Relaxed structures: F-43m SiGe(110) on F-43m BP(110)

2 cells of SiGe(110) on 3 of BP(110), with [001] along [1-1-2]; the film is strained by +0.2% and +0.2% in the plane and +0.0% along its normal. The learned potential PET-MAD placed the film on the substrate, for up to three pairs of terminations. DFT then relaxed up to 6 Å on each side of the interface, with the rest of the substrate held and the rest of the film rigid, and the same atoms of each slab alone.

The interface (B42Ge24H4P42Si24), relaxed in r2SCAN+rVV10:
136
Lattice="3.201 4.527 0 -6.4021 4.527 0 0 0 60.48" pbc="T T F"
P 0 1.087 7.562
P -3.201 5.614 7.562
P 0 5.614 7.562
B -1.599 2.029 8.032
B -4.801 6.556 8.032
B -1.599 6.556 8.032
B 0 0.004 9.28
P -4.801 3.427 9.303
P -1.6 3.427 9.303
P 1.601 3.427 9.303
B -3.201 4.531 9.28
B 0 4.531 9.28
P 0.001 1.128 10.9
B -1.599 2.262 10.913
P -3.2 5.655 10.9
P 0.001 5.655 10.9
B -4.801 6.789 10.913
B -1.6 6.789 10.913
B 0 0 12.507
P -4.802 3.395 12.507
P -1.601 3.395 12.507
P 1.601 3.395 12.507
B -3.201 4.527 12.507
B 0 4.527 12.507
P 0 1.132 14.107
B -1.6 2.264 14.107
B 1.6 2.263 14.107
P -3.201 5.659 14.107
P 0 5.659 14.107
B -1.601 6.79 14.107
B 0 0 15.708
P -4.802 3.395 15.708
P -1.601 3.395 15.708
P 1.601 3.395 15.708
B -3.201 4.527 15.708
B 0 4.527 15.708
P 0 1.132 17.308
B -1.6 2.264 17.308
B 1.6 2.263 17.308
P -3.201 5.659 17.308
P 0 5.659 17.308
B -1.601 6.79 17.308
B 0 0 18.909
P -4.802 3.395 18.909
P -1.601 3.395 18.909
P 1.601 3.395 18.909
B -3.201 4.527 18.909
B 0 4.527 18.909
P 0 1.132 20.509
B -1.6 2.264 20.509
B 1.6 2.263 20.509
P -3.201 5.659 20.509
P 0 5.659 20.509
B -1.601 6.79 20.509
B 0 0 22.11
P -4.802 3.395 22.11
P -1.601 3.395 22.11
P 1.601 3.395 22.11
B -3.201 4.527 22.11
B 0 4.527 22.11
P -0.001 1.129 23.704
B -1.605 2.256 23.71
B 1.597 2.264 23.704
P -3.198 5.668 23.709
P -0.004 5.651 23.719
B -1.595 6.796 23.716
P -4.785 3.409 25.319
P -1.618 3.384 25.308
P 1.597 3.393 25.301
B -3.183 4.538 25.305
B -0.019 4.515 25.328
B 3.196 4.525 25.302
P -0.033 1.156 26.876
B -1.655 2.25 26.903
P -3.157 5.681 26.899
B -4.786 6.755 26.865
B -1.586 6.835 26.948
P -0.012 5.608 26.966
B -0.097 0.091 28.489
P -1.622 3.317 28.549
P 1.68 3.287 28.484
P -4.802 3.614 28.484
B -0.019 4.342 28.529
B -3.203 4.664 28.571
Ge -0.973 1.367 30.019
Si -3.66 6.244 29.967
Si -0.044 5.216 30.312
Ge -1.476 7.07 30.487
Ge -1.1 3.997 32.147
Si -0.319 1.764 32.242
Si -3.587 3.867 32.195
Ge -4.397 6.096 32.222
Ge 2.018 5.044 34.1
Si -0.375 5.061 34.146
Si -3.517 7.324 34.09
Ge -1.124 7.303 34.165
Si -0.347 1.662 36.073
Si -3.548 3.925 36.073
Ge -1.149 3.924 36.073
Ge -4.35 6.188 36.073
Si -0.347 5.057 38.028
Ge 2.052 5.056 38.028
Si -3.548 7.32 38.028
Ge -1.149 7.319 38.028
Si -0.347 1.662 39.984
Si -3.548 3.925 39.984
Ge -1.149 3.924 39.984
Ge -4.35 6.188 39.984
Si -0.347 5.057 41.939
Ge 2.052 5.056 41.94
Si -3.548 7.32 41.939
Ge -1.149 7.319 41.94
Si -0.347 1.662 43.895
Si -3.548 3.925 43.895
Ge -1.149 3.924 43.895
Ge -4.35 6.188 43.895
Si -0.347 5.057 45.85
Ge 2.052 5.056 45.851
Si -3.548 7.32 45.85
Ge -1.149 7.319 45.851
Si -0.345 1.662 47.804
Si -3.546 3.926 47.804
Ge -1.146 3.925 47.803
Ge -4.347 6.188 47.803
Si -0.341 5.061 49.757
Ge 2.056 5.056 49.756
Si -3.542 7.324 49.757
Ge -1.144 7.319 49.756
Si -0.336 1.676 51.687
Si -3.537 3.939 51.687
Ge -1.158 3.908 51.672
Ge -4.359 6.172 51.672
H -0.841 0.966 52.901
H -4.042 3.229 52.901
H -0.651 4.633 52.931
H -3.852 6.896 52.931

The strained slab of F-43m SiGe(110) alone (Ge24H4Si24), relaxed in r2SCAN+rVV10:
52
Lattice="3.201 4.527 0 -6.4021 4.527 0 0 0 38.4" pbc="T T F"
Ge 2.167 5.234 7.704
Ge -1.035 7.496 7.705
Si -0.114 5.404 8.461
Si -3.315 7.668 8.461
Si -0.373 1.636 9.88
Si -3.574 3.9 9.88
Ge -1.174 3.898 9.935
Ge -4.375 6.162 9.934
Si -0.35 5.064 11.902
Ge 2.054 5.069 11.879
Si -3.552 7.327 11.902
Ge -1.147 7.332 11.879
Si -0.355 1.66 13.854
Si -3.556 3.924 13.854
Ge -1.157 3.922 13.855
Ge -4.358 6.186 13.855
Si -0.355 5.055 15.81
Ge 2.044 5.054 15.81
Si -3.556 7.319 15.81
Ge -1.157 7.318 15.81
Si -0.355 1.66 17.766
Si -3.556 3.924 17.766
Ge -1.157 3.922 17.766
Ge -4.358 6.186 17.766
Si -0.355 5.055 19.721
Ge 2.044 5.054 19.721
Si -3.556 7.319 19.721
Ge -1.157 7.318 19.721
Si -0.355 1.66 21.677
Si -3.556 3.924 21.677
Ge -1.157 3.922 21.677
Ge -4.358 6.186 21.677
Si -0.355 5.055 23.632
Ge 2.044 5.054 23.632
Si -3.556 7.319 23.632
Ge -1.157 7.318 23.632
Si -0.353 1.661 25.586
Si -3.554 3.924 25.586
Ge -1.154 3.923 25.585
Ge -4.355 6.186 25.585
Si -0.349 5.059 27.539
Ge 2.048 5.054 27.538
Si -3.55 7.323 27.539
Ge -1.153 7.317 27.538
Si -0.344 1.674 29.469
Si -3.545 3.938 29.469
Ge -1.166 3.907 29.454
Ge -4.367 6.17 29.454
H -0.85 0.965 30.683
H -4.051 3.228 30.683
H -0.659 4.631 30.713
H -3.86 6.895 30.713
